Relaxed crystal structures

ZnAlPS (Pca21), relaxed in r2SCAN:
{"group": "Pca2_1", "cell": {"a": 6.642, "b": 7.642, "c": 6.303}, "sites": [["Al", "4a", 0.0805, 0.1241, 0], ["Zn", "4a", 0.0816, 0.6346, 0.0109], ["P", "4a", 0.0877, 0.125, 0.373], ["S", "4a", 0.08, 0.6238, 0.3887]]}
